Relaxed point defects in Y2ZnTe4 (Pnma)

Each is one defect in a periodic cell, named by the atoms that it adds and removes. Nearby atoms may have rearranged, and its site needn't be the most stable one. Unless it was free, the lattice is the bulk crystal's, which may come from another functional.

Te in place of one Y atom (Te33Y15Zn8, charge -1), relaxed in r2SCAN+rVV10:
56
Lattice="0 8.7241 -7.0865 0 8.7241 7.0865 15.1095 0 0" pbc="T T T"
Te 10.083 8.738 -5.319
Te 2.577 9.004 -5.311
Te 13.889 10.928 -5.291
Zn 1.243 11.077 -4.246
Y 3.679 6.612 -3.569
Y 7.524 8.681 -3.612
Y 11.398 10.907 -3.587
Zn 13.784 6.59 -2.776
Te 4.973 4.376 -1.898
Te 8.863 10.851 -1.908
Te 12.558 4.431 -1.784
Te 8.702 6.505 -1.812
Te 1.151 6.606 -1.796
Te 5.045 8.653 -1.787
Te 5.055 12.957 -1.833
Te 12.626 13.114 -1.758
Te 8.816 15.148 -1.807
Te 12.579 8.724 -1.733
Te 1.196 15.347 -1.7
Te 1.383 2.302 -1.578
Te 1.305 10.912 -1.633
Zn 6.326 15.084 -0.858
Zn 6.223 6.445 -0.81
Y 11.199 6.554 -0.057
Y 0.018 0.061 0.038
Te 3.884 2.268 -0.016
Y 3.855 10.858 0.05
Y 0.021 13.124 0.023
Y 11.275 15.254 -0.036
Y 15.029 4.475 0.062
Y 15.097 8.759 0.063
Zn 8.856 2.134 0.679
Zn 8.854 10.881 0.705
Te 6.394 2.141 1.675
Te 10.069 4.283 1.72
Te 13.656 6.639 1.721
Te 6.404 10.83 1.723
Te 10.078 13.016 1.743
Te 2.571 13.079 1.74
Te 13.798 15.304 1.701
Te 6.221 6.46 1.776
Te 2.524 8.764 1.817
Te 10.091 8.768 1.756
Te 6.214 15.212 1.798
Te 14.049 10.965 1.918
Te 2.078 4.676 2.03
Zn 1.458 10.938 2.883
Y 7.548 4.308 3.479
Y 7.541 8.602 3.52
Y 11.432 10.891 3.494
Y 7.538 13.034 3.504
Y 3.759 6.486 3.611
Zn 13.868 6.55 4.337
Te 5.174 8.46 5.243
Te 8.886 10.852 5.166
Te 12.613 8.704 5.348

Te in place of one Y atom (Te33Y15Zn8, charge -3), loosely relaxed in r2SCAN+rVV10:
56
Lattice="0 8.7241 -7.0865 0 8.7241 7.0865 15.1095 0 0" pbc="T T T"
Te 10.148 8.766 -5.308
Te 13.962 10.9 -5.261
Te 6.305 6.528 -5.249
Te 2.418 8.591 -4.988
Zn 1.397 10.901 -4.26
Y 7.574 8.804 -3.638
Y 11.474 10.905 -3.569
Y 7.531 4.397 -3.436
Y 3.824 6.532 -3.421
Zn 13.872 6.497 -2.825
Te 8.944 10.904 -1.857
Te 1.206 6.44 -1.767
Te 8.802 6.631 -1.777
Te 5.14 8.746 -1.766
Te 12.645 8.658 -1.8
Te 5.143 13.063 -1.767
Te 12.641 13.151 -1.794
Te 8.798 15.187 -1.777
Te 5.111 4.405 -1.686
Te 12.535 4.468 -1.713
Te 1.361 10.901 -1.615
Zn 6.319 6.54 -0.801
Zn 6.313 15.271 -0.798
Te 2.362 2.195 -0.538
Y 0.194 0.14 0
Y 0.185 4.22 -0.004
Y 11.268 6.598 0.014
Y 0.05 8.646 -0.034
Y 3.925 10.906 0.035
Y 0.055 13.159 -0.037
Y 11.266 15.214 0.012
Zn 8.821 2.181 0.808
Zn 8.89 10.908 0.757
Te 13.815 10.905 1.518
Te 6.357 2.185 1.679
Te 13.83 6.494 1.663
Te 2.587 8.703 1.696
Te 2.59 13.101 1.703
Te 13.831 15.313 1.656
Te 10.148 4.32 1.776
Te 6.31 6.561 1.835
Te 10.094 8.784 1.834
Te 6.441 10.908 1.794
Te 10.095 13.028 1.832
Te 2.399 4.494 2.105
Zn 1.315 10.902 2.364
Y 7.579 4.286 3.449
Y 11.482 10.905 3.577
Y 3.826 6.546 3.656
Y 7.526 8.694 3.652
Zn 13.874 6.591 4.271
Te 0.361 10.894 4.734
Te 1.212 6.645 5.323
Te 8.944 10.905 5.265
Te 12.537 8.622 5.378
Te 5.098 8.677 5.395

Te in place of one Y atom (Te33Y15Zn8, charge -5), loosely relaxed in r2SCAN+rVV10:
56
Lattice="0 8.7241 -7.0865 0 8.7241 7.0865 15.1095 0 0" pbc="T T T"
Y 15.066 8.727 -7.03
Te 10.169 8.657 -5.377
Te 6.276 6.589 -5.346
Te 13.796 10.914 -5.295
Te 2.248 8.674 -5.152
Zn 1.176 10.925 -4.294
Y 7.63 8.827 -3.66
Y 11.214 10.9 -3.668
Y 3.782 6.646 -3.566
Y 7.491 4.439 -3.539
Zn 13.813 6.556 -2.748
Te 5.058 4.554 -1.918
Te 12.556 4.397 -1.771
Te 1.161 6.542 -1.756
Te 8.784 6.605 -1.828
Te 5.071 8.807 -1.83
Te 12.625 8.768 -1.788
Te 8.856 10.889 -1.788
Te 5.069 12.971 -1.837
Te 12.642 13.049 -1.808
Te 8.799 15.168 -1.831
Te 1.183 15.308 -1.73
Te 1.303 10.913 -1.638
Te 1.324 2.197 -1.546
Zn 6.292 6.618 -0.882
Zn 6.303 15.159 -0.898
Y 11.285 6.615 -0.114
Y 11.315 15.197 -0.128
Y 0.001 8.724 0.033
Y 0.002 13.118 0.026
Te 4.094 2.209 0.115
Y 15.065 4.381 0.053
Y 3.844 10.897 0.081
Zn 8.998 2.174 0.828
Zn 8.855 10.907 0.8
Te 6.498 2.164 1.639
Te 10.156 4.42 1.71
Te 6.265 6.465 1.747
Te 13.708 6.604 1.712
Te 13.721 15.236 1.719
Te 10.074 8.733 1.786
Te 2.496 8.767 1.825
Te 6.381 10.888 1.789
Te 2.508 13.044 1.81
Te 10.067 13.083 1.783
Te 13.945 10.921 1.855
Te 2.187 4.494 1.979
Zn 1.3 10.911 2.951
Y 7.628 4.227 3.429
Y 11.316 10.914 3.48
Y 3.792 6.442 3.55
Y 7.498 8.607 3.551
Zn 13.843 6.544 4.341
Te 5.081 8.516 5.187
Te 8.849 10.895 5.228
Te 12.568 8.703 5.306

Te in place of one Y atom (Te33Y15Zn8, charge -2, atomic moments summing to 0.6 μB), loosely relaxed in r2SCAN+rVV10:
56
Lattice="0 8.7241 -7.0865 0 8.7241 7.0865 15.1095 0 0" pbc="T T T"
Te 6.286 6.524 -5.252
Te 10.146 8.764 -5.313
Te 13.933 10.905 -5.266
Te 2.379 8.599 -5.02
Zn 1.317 10.905 -4.22
Y 7.571 8.799 -3.646
Y 11.44 10.904 -3.559
Y 7.547 4.389 -3.455
Y 3.841 6.484 -3.405
Zn 13.854 6.51 -2.833
Te 8.922 10.904 -1.858
Te 1.202 6.454 -1.793
Te 8.782 6.622 -1.781
Te 5.122 8.731 -1.785
Te 12.642 8.664 -1.798
Te 5.126 13.074 -1.785
Te 12.637 13.147 -1.798
Te 8.782 15.187 -1.781
Te 5.11 4.378 -1.7
Te 12.571 4.442 -1.742
Te 1.374 10.903 -1.605
Zn 6.301 6.535 -0.803
Zn 6.301 15.272 -0.801
Te 2.474 2.185 -0.285
Y 0.124 0.113 0.024
Y 0.13 4.252 0.023
Y 11.26 6.575 -0.019
Y 0.045 8.659 -0.034
Y 3.953 10.905 0.03
Y 0.049 13.151 -0.04
Y 11.261 15.236 -0.021
Zn 8.819 2.18 0.807
Zn 8.9 10.908 0.753
Te 13.856 10.908 1.576
Te 13.814 15.303 1.648
Te 6.351 2.182 1.676
Te 13.813 6.505 1.652
Te 2.596 8.7 1.679
Te 2.596 13.104 1.684
Te 10.145 4.321 1.772
Te 6.29 6.56 1.83
Te 10.1 8.77 1.813
Te 6.449 10.904 1.788
Te 10.097 13.044 1.813
Te 2.372 4.492 2.08
Zn 1.342 10.901 2.374
Y 7.574 4.286 3.44
Y 11.452 10.906 3.545
Y 7.547 8.695 3.631
Y 3.847 6.598 3.679
Zn 13.86 6.577 4.259
Te 0.587 10.904 4.826
Te 1.211 6.64 5.302
Te 12.574 8.646 5.346
Te 8.945 10.903 5.262
Te 5.111 8.705 5.389

Te in place of one Y atom (Te33Y15Zn8, charge -4, atomic moments summing to 0.6 μB), loosely relaxed in r2SCAN+rVV10:
56
Lattice="0 8.7241 -7.0865 0 8.7241 7.0865 15.1095 0 0" pbc="T T T"
Y 15.103 8.767 -7.038
Te 10.175 8.658 -5.351
Te 6.271 6.56 -5.323
Te 13.828 10.908 -5.277
Te 2.397 8.791 -5.22
Zn 1.212 10.979 -4.286
Y 7.62 8.824 -3.658
Y 11.245 10.908 -3.654
Y 7.624 12.947 -3.651
Y 3.764 6.638 -3.565
Y 7.493 4.399 -3.52
Zn 13.816 6.567 -2.772
Te 5.013 4.498 -1.887
Te 12.55 4.415 -1.796
Te 1.163 6.544 -1.773
Te 8.748 6.592 -1.819
Te 5.077 8.768 -1.82
Te 12.625 8.757 -1.793
Te 8.869 10.883 -1.788
Te 5.067 12.958 -1.842
Te 12.639 13.073 -1.802
Te 8.8 15.156 -1.817
Te 1.175 15.317 -1.72
Te 1.242 2.223 -1.613
Te 1.324 10.905 -1.647
Zn 6.302 15.129 -0.888
Zn 6.265 6.574 -0.845
Y 11.258 6.61 -0.123
Y 11.282 15.196 -0.1
Y 15.046 4.382 0.038
Y 0.005 8.732 0.023
Y 0.011 13.095 0.018
Te 4.016 2.253 0.094
Y 3.863 10.883 0.077
Zn 8.993 2.167 0.849
Zn 8.865 10.899 0.799
Te 6.5 2.16 1.647
Te 10.159 4.413 1.716
Te 13.697 6.61 1.697
Te 13.758 15.249 1.695
Te 6.264 6.467 1.768
Te 10.078 8.73 1.792
Te 2.494 8.767 1.82
Te 6.39 10.875 1.793
Te 13.922 10.915 1.82
Te 2.515 13.051 1.791
Te 10.064 13.074 1.804
Te 2.138 4.567 1.986
Zn 1.288 10.915 2.891
Y 11.331 10.896 3.497
Y 3.78 6.448 3.566
Y 7.515 8.609 3.562
Zn 13.844 6.551 4.322
Te 5.101 8.493 5.207
Te 8.866 10.889 5.247
Te 12.58 8.692 5.328

Te in place of one Zn atom (Te33Y16Zn7, charge +2), relaxed in r2SCAN+rVV10:
56
Lattice="0 8.7241 -7.0865 0 8.7241 7.0865 15.1095 0 0" pbc="T T T"
Te 2.6 8.644 -5.548
Te 13.763 6.678 -5.389
Te 10.103 8.789 -5.29
Te 6.192 6.542 -5.224
Te 1.266 10.896 -4.257
Y 7.549 8.723 -3.568
Y 7.607 4.389 -3.541
Y 11.347 10.906 -3.459
Y 3.711 6.503 -3.45
Zn 13.748 6.601 -2.782
Te 5.084 4.434 -1.769
Te 12.537 4.432 -1.817
Te 1.139 6.654 -1.831
Te 4.996 8.726 -1.816
Te 8.813 10.905 -1.845
Te 5.003 13.076 -1.814
Te 1.148 15.157 -1.825
Te 1.386 2.183 -1.712
Te 8.703 6.577 -1.736
Te 12.599 8.73 -1.691
Te 12.596 13.084 -1.686
Te 8.701 15.23 -1.729
Te 1.332 10.906 -1.371
Zn 6.246 6.629 -0.742
Zn 6.241 15.176 -0.737
Y 15.078 4.405 -0.196
Y 3.988 2.182 -0.1
Y 11.211 6.538 -0.026
Y 11.213 15.281 -0.023
Y 3.989 10.901 0.127
Y 15.047 8.661 0.164
Y 15.052 13.149 0.168
Zn 8.882 2.188 0.737
Zn 8.897 10.92 0.749
Te 13.755 2.18 1.555
Te 2.599 4.434 1.553
Te 6.399 2.182 1.727
Te 13.759 6.409 1.701
Te 10.107 4.304 1.8
Te 2.552 8.727 1.766
Te 10.094 8.764 1.765
Te 6.445 10.903 1.807
Te 2.555 13.051 1.786
Te 10.092 13.064 1.777
Te 6.198 6.547 1.86
Te 13.954 10.904 1.877
Zn 1.35 10.882 2.771
Y 7.552 4.363 3.518
Y 7.612 8.695 3.547
Y 11.383 10.909 3.497
Y 3.72 6.577 3.639
Zn 13.757 6.481 4.306
Te 8.89 10.907 5.225
Te 5.08 8.649 5.315
Te 12.542 8.653 5.259
Y 15.074 8.683 6.883

Te in place of one Zn atom (Te33Y16Zn7, charge +1, atomic moments summing to 0.6 μB), relaxed in r2SCAN+rVV10:
56
Lattice="0 8.7241 -7.0865 0 8.7241 7.0865 15.1095 0 0" pbc="T T T"
Te 2.672 8.49 -5.565
Te 10.082 8.777 -5.278
Te 6.201 6.526 -5.203
Te 1.238 10.892 -4.681
Y 7.606 4.366 -3.542
Y 7.539 8.718 -3.546
Y 3.727 6.477 -3.386
Y 11.327 10.904 -3.443
Zn 13.756 6.605 -2.803
Te 12.565 4.438 -1.811
Te 1.128 6.611 -1.825
Te 5.013 8.708 -1.776
Te 8.793 10.905 -1.813
Te 5.019 13.097 -1.779
Te 1.136 15.192 -1.825
Te 1.368 2.182 -1.729
Te 5.119 4.374 -1.746
Te 8.708 6.561 -1.727
Te 12.596 8.725 -1.702
Te 12.593 13.085 -1.699
Te 8.711 15.249 -1.724
Te 1.337 10.908 -1.469
Zn 6.247 6.588 -0.726
Zn 6.248 15.216 -0.726
Y 15.101 4.374 -0.123
Y 3.893 2.186 -0.016
Y 11.234 6.54 -0.026
Y 11.238 15.276 -0.025
Y -0.001 8.724 0.101
Y 3.883 10.907 0.103
Y -0.001 13.087 0.102
Zn 8.861 2.188 0.77
Zn 8.869 10.908 0.793
Te 13.588 2.176 1.498
Te 2.665 4.589 1.536
Te 13.784 6.463 1.679
Te 13.785 15.347 1.68
Te 6.379 2.184 1.753
Te 10.085 4.316 1.809
Te 2.552 8.729 1.8
Te 10.101 8.761 1.784
Te 6.404 10.902 1.799
Te 2.554 13.073 1.806
Te 10.1 13.054 1.785
Te 6.205 6.562 1.882
Te 13.941 10.905 1.86
Zn 1.335 10.899 2.745
Y 7.544 4.37 3.54
Y 11.401 10.906 3.525
Y 7.605 8.719 3.55
Y 3.734 6.608 3.698
Zn 13.765 6.472 4.282
Te 8.898 10.906 5.25
Te 12.575 8.644 5.266
Te 5.113 8.709 5.347
Y 15.103 8.707 6.956

Y in place of one Te atom (Te31Y17Zn8, charge +1), loosely relaxed in r2SCAN+rVV10:
56
Lattice="0 8.7241 -7.0865 0 8.7241 7.0865 15.1095 0 0" pbc="T T T"
Te 13.695 6.659 -5.37
Te 10.087 8.75 -5.356
Te 2.556 8.654 -5.332
Te 13.986 10.929 -5.283
Te 6.291 6.542 -5.239
Y 11.403 10.901 -3.66
Y 7.588 8.736 -3.558
Y 7.557 4.356 -3.537
Y 3.799 6.517 -3.525
Y 0.538 12.157 -2.997
Zn 1.458 9.31 -2.924
Zn 13.767 6.588 -2.765
Te 1.189 6.589 -1.865
Te 8.914 10.924 -1.881
Te 12.595 4.428 -1.751
Te 5.026 8.721 -1.795
Te 12.579 8.748 -1.762
Te 12.821 13.023 -1.79
Te 4.989 13.124 -1.808
Te 1.166 15.052 -1.767
Te 1.357 2.16 -1.668
Te 5.046 4.382 -1.733
Te 8.705 6.552 -1.73
Te 8.684 15.295 -1.747
Zn 6.199 15.274 -0.751
Zn 6.231 6.543 -0.732
Y 0.097 9.015 -0.221
Y 11.239 15.235 -0.093
Y 0.015 4.403 -0.026
Y 11.257 6.587 -0.019
Y 3.755 10.921 -0.042
Y 0.032 17.433 -0.007
Y 3.865 2.168 0.099
Y 0.045 13.099 0.431
Zn 8.899 2.208 0.744
Zn 8.818 10.902 0.728
Te 13.889 6.693 1.587
Te 6.422 2.188 1.736
Te 2.517 8.73 1.658
Te 6.337 10.928 1.703
Te 10.074 13.047 1.743
Te 2.489 4.317 1.848
Te 10.083 4.375 1.788
Te 10.066 8.783 1.791
Te 6.23 6.56 1.866
Te 13.971 10.83 1.905
Te 2.648 12.996 1.851
Zn 1.387 10.836 2.795
Y 7.551 4.373 3.546
Y 3.699 6.584 3.532
Y 7.523 8.764 3.527
Y 11.397 10.934 3.503
Zn 13.804 6.617 4.189
Te 8.898 10.911 5.224
Te 4.995 8.7 5.316
Te 12.615 8.67 5.323

Y in place of one Te atom (Te31Y17Zn8, charge +3), loosely relaxed in r2SCAN+rVV10:
56
Lattice="0 8.7241 -7.0865 0 8.7241 7.0865 15.1095 0 0" pbc="T T T"
Y 0.075 8.735 -7.011
Te 13.701 6.651 -5.327
Te 10.078 8.746 -5.293
Te 13.948 10.888 -5.285
Te 6.273 6.493 -5.249
Te 2.499 8.781 -5.18
Y 3.75 6.466 -3.591
Y 11.377 10.849 -3.587
Y 0.101 12.937 -3.551
Y 7.57 4.344 -3.501
Y 7.547 8.702 -3.547
Y 7.552 13.038 -3.541
Zn 1.488 10.244 -3.073
Zn 13.773 6.563 -2.72
Te 4.957 13.094 -1.855
Te 5.005 4.34 -1.78
Te 12.573 4.398 -1.754
Te 1.187 6.576 -1.85
Te 4.997 8.623 -1.824
Te 8.901 10.874 -1.844
Te 8.698 6.536 -1.728
Te 12.597 8.71 -1.682
Te 12.728 13.102 -1.741
Te 1.182 15.153 -1.737
Te 8.709 15.194 -1.725
Zn 6.215 6.469 -0.75
Zn 6.212 15.202 -0.764
Y 0.057 4.289 -0.224
Y 11.181 6.512 -0.02
Y 0.013 8.663 -0.023
Y 4.125 10.848 0.016
Y 11.17 15.3 -0.002
Y 3.924 2.089 0.062
Y 15.046 13.177 0.368
Zn 8.909 2.197 0.746
Zn 8.966 10.873 0.755
Te 2.558 8.761 1.62
Te 6.435 2.156 1.726
Te 13.857 6.465 1.722
Te 2.611 12.951 1.651
Te 2.508 4.269 1.782
Te 10.114 4.319 1.832
Te 6.276 6.522 1.849
Te 10.13 8.722 1.828
Te 14.004 10.809 1.81
Te 6.484 10.856 1.768
Te 10.107 13.05 1.78
Zn 1.399 10.855 2.761
Y 3.754 6.559 3.464
Y 11.399 10.917 3.487
Y 7.592 8.668 3.593
Zn 13.711 6.81 4.378
Te 8.92 10.88 5.237
Te 5.012 8.628 5.296
Te 1.412 10.783 5.37
Te 12.582 8.806 5.473

Y in place of one Te atom (Te31Y17Zn8, charge +5), loosely relaxed in r2SCAN+rVV10:
56
Lattice="0 8.7241 -7.0865 0 8.7241 7.0865 15.1095 0 0" pbc="T T T"
Te 13.858 6.669 -5.383
Te 10.026 8.787 -5.297
Te 6.366 10.931 -5.283
Te 6.02 6.628 -5.175
Zn 0.855 11.582 -3.98
Y 7.679 4.411 -3.584
Y 7.569 8.807 -3.494
Y 11.352 10.91 -3.54
Y 3.722 6.27 -3.066
Zn 13.689 6.589 -2.778
Te 12.554 4.433 -1.752
Te 8.77 6.631 -1.795
Te 1.086 6.652 -1.802
Te 4.958 8.715 -1.828
Te 8.815 10.991 -1.833
Te 5.027 13.192 -1.801
Te 12.551 8.743 -1.739
Te 12.556 13.104 -1.693
Te 5.363 4.436 -1.57
Te 1.368 10.956 -1.595
Te 1.427 2.149 -1.55
Zn 6.416 6.807 -0.681
Zn 6.601 15.231 -0.69
Y 4.05 2.345 -0.055
Y 15.067 4.412 -0.054
Y 11.239 6.594 -0.008
Y 15.006 8.797 0.018
Y 3.944 10.883 0.047
Y 3.598 15.037 -0.013
Y 15.011 13.103 0.065
Y 11.239 15.288 0.078
Zn 8.866 2.222 0.768
Zn 8.84 10.866 0.757
Te 2.547 4.248 1.747
Te 13.818 6.559 1.697
Te 2.487 8.856 1.739
Te 10.073 13.048 1.716
Te 13.891 2.209 1.789
Te 10.122 4.345 1.768
Te 10.064 8.782 1.813
Te 6.373 10.978 1.804
Te 6.23 6.629 1.892
Te 13.905 10.959 1.867
Te 2.476 13.058 1.929
Zn 1.115 10.701 2.979
Y 3.607 6.595 3.324
Y 7.663 4.418 3.451
Y 7.591 8.797 3.549
Y 11.352 10.986 3.52
Zn 13.52 6.492 4.235
Te 12.412 8.66 5.24
Te 1.149 6.623 5.323
Te 8.848 6.591 5.257
Te 8.849 10.962 5.255
Te 4.953 8.549 5.455
Y 14.771 8.828 6.92

Y in place of one Te atom (Te31Y17Zn8, charge -1), loosely relaxed in r2SCAN+rVV10:
56
Lattice="0 8.7241 -7.0865 0 8.7241 7.0865 15.1095 0 0" pbc="T T T"
Y 0.141 8.844 -6.909
Te 10.011 8.753 -5.269
Te 6.191 6.549 -5.157
Te 13.844 10.95 -5.25
Zn 1.5 10.491 -4.737
Y 11.377 10.905 -3.562
Y 7.488 4.396 -3.463
Y 7.485 8.742 -3.477
Y 3.745 6.428 -3.348
Zn 13.783 6.539 -2.811
Te 1.338 10.924 -1.871
Te 1.135 6.555 -1.788
Te 4.969 8.713 -1.76
Te 12.562 8.689 -1.769
Te 8.821 10.954 -1.838
Te 5.034 13.211 -1.755
Te 12.552 13.175 -1.76
Te 1.314 2.238 -1.66
Te 5.023 4.286 -1.656
Te 12.6 4.421 -1.704
Te 8.717 6.578 -1.722
Zn 6.213 6.528 -0.792
Zn 6.505 15.366 -0.713
Y 0.021 8.815 -0.083
Y 0.029 13.091 -0.113
Y 11.262 6.578 0.005
Y 3.76 10.936 -0.025
Y 11.327 15.344 0.007
Y 0.024 4.361 0.123
Y 3.606 15.249 0.059
Y 3.645 2.03 0.253
Zn 8.827 2.185 0.781
Zn 8.83 10.973 0.782
Te 13.81 6.644 1.702
Te 2.504 8.812 1.732
Te 6.333 10.96 1.748
Te 13.883 10.958 1.724
Te 13.87 15.267 1.67
Te 6.346 2.2 1.774
Te 10.057 4.343 1.781
Te 2.541 4.378 1.812
Te 6.246 6.608 1.827
Te 10.074 8.824 1.806
Te 2.454 13.04 1.832
Te 10.044 13.124 1.815
Zn 1.118 10.741 2.856
Y 7.552 4.397 3.501
Y 3.695 6.588 3.483
Y 7.522 8.79 3.518
Y 11.394 10.986 3.539
Zn 13.633 6.631 4.301
Te 8.818 6.594 5.267
Te 1.173 6.655 5.273
Te 8.867 10.918 5.253
Te 4.997 8.711 5.359
Te 12.685 8.813 5.418

Y in place of one Te atom (Te31Y17Zn8, charge -3), loosely relaxed in r2SCAN+rVV10:
56
Lattice="0 8.7241 -7.0865 0 8.7241 7.0865 15.1095 0 0" pbc="T T T"
Te 2.682 8.576 -5.323
Te 10.067 8.764 -5.256
Te 6.284 6.554 -5.156
Zn 1.309 10.97 -5.056
Y 7.567 4.387 -3.477
Y 0.068 8.836 -3.472
Y 7.558 8.779 -3.505
Y 11.388 10.871 -3.452
Y 7.584 13.104 -3.522
Y 3.701 6.53 -3.422
Zn 13.803 6.416 -2.771
Te 8.914 2.22 -1.782
Te 8.833 10.949 -1.771
Te 5.087 4.379 -1.697
Te 12.624 4.395 -1.663
Te 8.737 6.601 -1.674
Te 5.044 8.74 -1.744
Te 5.074 13.149 -1.715
Te 12.622 13.122 -1.713
Te 8.764 15.306 -1.71
Te 1.289 6.621 -1.611
Te 12.642 8.756 -1.628
Zn 6.245 6.565 -0.7
Zn 6.296 15.317 -0.681
Y 0.106 13.02 -0.06
Y 0.144 0.239 -0.012
Y 3.711 10.926 -0.007
Y 11.355 15.332 -0.022
Y 3.64 2.271 0.106
Y 0.149 4.255 0.109
Y 11.307 6.563 0.062
Y 0.07 8.812 0.158
Zn 8.835 2.22 0.845
Zn 8.807 10.964 0.849
Te 13.922 15.315 1.589
Te 13.854 6.553 1.741
Te 2.594 13.169 1.682
Te 6.346 2.212 1.792
Te 13.653 2.226 1.765
Te 10.093 4.364 1.842
Te 2.653 4.559 1.834
Te 2.613 8.782 1.796
Te 10.079 8.804 1.824
Te 6.312 10.956 1.797
Te 13.903 11.012 1.798
Te 10.093 13.106 1.824
Te 6.263 6.608 1.919
Zn 1.339 11 2.63
Y 11.403 10.953 3.544
Y 7.555 8.794 3.601
Y 3.772 6.637 3.721
Zn 13.818 6.573 4.349
Te 1.355 11.016 5.209
Te 1.184 6.589 5.316
Te 12.641 8.757 5.333
Te 5.091 8.776 5.436

Y in place of one Te atom (Te31Y17Zn8, charge +2, atomic moments summing to 0.6 μB), loosely relaxed in r2SCAN+rVV10:
56
Lattice="0 8.7241 -7.0865 0 8.7241 7.0865 15.1095 0 0" pbc="T T T"
Y 0.048 8.746 -7.048
Te 13.682 6.686 -5.352
Te 10.074 8.741 -5.325
Te 6.28 6.514 -5.246
Te 2.483 8.774 -5.179
Y 3.752 6.455 -3.612
Y 7.558 8.724 -3.559
Y 11.385 10.882 -3.627
Y 7.542 13.067 -3.555
Y 7.576 4.36 -3.517
Y 0.348 12.537 -3.243
Zn 13.752 6.571 -2.748
Zn 1.666 9.566 -2.671
Te 1.18 6.586 -1.884
Te 8.894 10.901 -1.871
Te 5.016 4.348 -1.782
Te 12.593 4.408 -1.76
Te 4.979 8.64 -1.833
Te 4.957 13.118 -1.842
Te 12.734 13.101 -1.799
Te 1.174 15.171 -1.783
Te 1.39 2.129 -1.691
Te 8.698 6.555 -1.725
Te 12.587 8.732 -1.713
Te 8.688 15.235 -1.734
Zn 6.219 6.482 -0.752
Zn 6.206 15.233 -0.759
Y 0.036 4.337 -0.085
Y 11.214 15.28 -0.064
Y 11.229 6.534 -0.023
Y 0.006 8.726 -0.033
Y 4.033 10.866 -0.009
Y 3.871 2.14 0.106
Y 15.055 13.196 0.318
Zn 8.892 2.187 0.731
Zn 8.933 10.868 0.737
Te 2.553 8.771 1.636
Te 6.419 2.172 1.722
Te 13.861 6.511 1.677
Te 6.439 10.895 1.73
Te 2.604 12.959 1.683
Te 10.089 13.053 1.746
Te 13.929 2.209 1.787
Te 10.08 4.339 1.794
Te 2.509 4.363 1.78
Te 6.26 6.555 1.85
Te 10.112 8.74 1.812
Te 13.995 10.843 1.815
Zn 1.385 10.852 2.782
Y 3.728 6.597 3.497
Y 11.407 10.936 3.474
Y 7.567 8.716 3.571
Zn 13.75 6.739 4.273
Te 8.923 10.904 5.216
Te 5.013 8.681 5.319
Te 12.597 8.761 5.381

Y in place of one Te atom (Te31Y17Zn8, charge +4, atomic moments summing to 0.4 μB), loosely relaxed in r2SCAN+rVV10:
56
Lattice="0 8.7241 -7.0865 0 8.7241 7.0865 15.1095 0 0" pbc="T T T"
Te 13.838 6.623 -5.373
Te 10.054 8.787 -5.287
Te 13.901 10.898 -5.299
Te 6.162 6.591 -5.202
Zn 0.878 11.553 -3.997
Y 7.626 4.399 -3.512
Y 7.582 8.799 -3.499
Y 11.36 10.911 -3.529
Y 3.663 6.592 -3.318
Zn 13.72 6.591 -2.767
Te 12.55 4.43 -1.755
Te 1.101 6.606 -1.79
Te 5.008 8.807 -1.804
Te 8.831 10.985 -1.823
Te 5.112 4.526 -1.731
Te 8.726 6.619 -1.745
Te 12.547 8.731 -1.731
Te 12.567 13.091 -1.677
Te 5.009 13.243 -1.746
Te 1.426 2.119 -1.559
Te 1.36 10.926 -1.602
Zn 6.31 6.752 -0.72
Zn 6.586 15.291 -0.719
Y 4.052 2.343 -0.069
Y 15.069 4.376 -0.065
Y 11.234 6.577 -0.003
Y 15.017 8.751 0.015
Y 3.916 10.934 0.087
Y 15.032 13.069 0.09
Y 3.565 15.19 0.088
Y 11.239 15.269 0.08
Zn 8.882 2.221 0.78
Zn 8.821 10.877 0.773
Te 2.543 4.247 1.739
Te 13.812 6.52 1.699
Te 2.497 8.823 1.728
Te 6.378 2.207 1.784
Te 10.11 4.349 1.796
Te 10.074 8.786 1.804
Te 6.366 10.968 1.823
Te 10.048 13.052 1.761
Te 6.229 6.606 1.873
Te 13.928 10.912 1.883
Te 2.478 13.05 1.934
Zn 1.185 10.735 2.952
Y 3.621 6.575 3.338
Y 7.62 4.407 3.486
Y 7.592 8.782 3.533
Y 11.359 10.97 3.528
Zn 13.556 6.48 4.253
Te 8.856 6.589 5.243
Te 1.152 6.568 5.305
Te 12.474 8.657 5.278
Te 8.851 10.93 5.27
Te 4.964 8.59 5.398
Y 14.867 8.771 6.97

Y in place of one Te atom (Te31Y17Zn8, charge -2, atomic moments summing to 0.6 μB), loosely relaxed in r2SCAN+rVV10:
56
Lattice="0 8.7241 -7.0865 0 8.7241 7.0865 15.1095 0 0" pbc="T T T"
Te 2.688 8.592 -5.33
Te 6.289 6.553 -5.154
Te 10.079 8.772 -5.246
Zn 1.33 10.992 -5.1
Y 7.566 4.393 -3.461
Y 7.558 8.782 -3.504
Y 11.4 10.895 -3.45
Y 7.577 13.092 -3.525
Y 3.703 6.541 -3.436
Y 0.1 8.913 -3.445
Zn 13.787 6.406 -2.761
Te 8.927 2.211 -1.784
Te 8.841 10.948 -1.77
Te 5.087 4.407 -1.7
Te 12.619 4.388 -1.665
Te 1.237 6.575 -1.674
Te 8.728 6.602 -1.663
Te 5.029 8.74 -1.744
Te 12.609 8.711 -1.668
Te 5.069 13.144 -1.726
Te 12.626 13.15 -1.695
Te 8.753 15.287 -1.7
Zn 6.237 6.586 -0.682
Zn 6.285 15.303 -0.675
Y 0.121 13.004 -0.057
Y 0.169 0.284 0
Y 3.748 10.929 0.014
Y 11.32 15.323 0.011
Y 3.668 2.275 0.078
Y 0.139 4.257 0.098
Y 11.285 6.545 0.069
Y 0.065 8.815 0.126
Zn 8.84 2.214 0.842
Zn 8.81 10.967 0.84
Te 13.935 15.32 1.648
Te 13.847 6.555 1.719
Te 2.6 13.164 1.681
Te 6.352 2.208 1.777
Te 13.66 2.237 1.769
Te 10.084 4.359 1.847
Te 2.667 4.566 1.798
Te 2.6 8.77 1.775
Te 10.073 8.802 1.819
Te 6.329 10.95 1.816
Te 13.92 10.997 1.796
Te 10.094 13.097 1.843
Te 6.253 6.604 1.931
Zn 1.358 10.993 2.634
Y 11.424 10.922 3.546
Y 7.554 8.773 3.615
Y 3.745 6.627 3.722
Zn 13.805 6.594 4.327
Te 1.365 11.025 5.202
Te 1.159 6.598 5.332
Te 12.64 8.749 5.382
Te 5.089 8.762 5.43
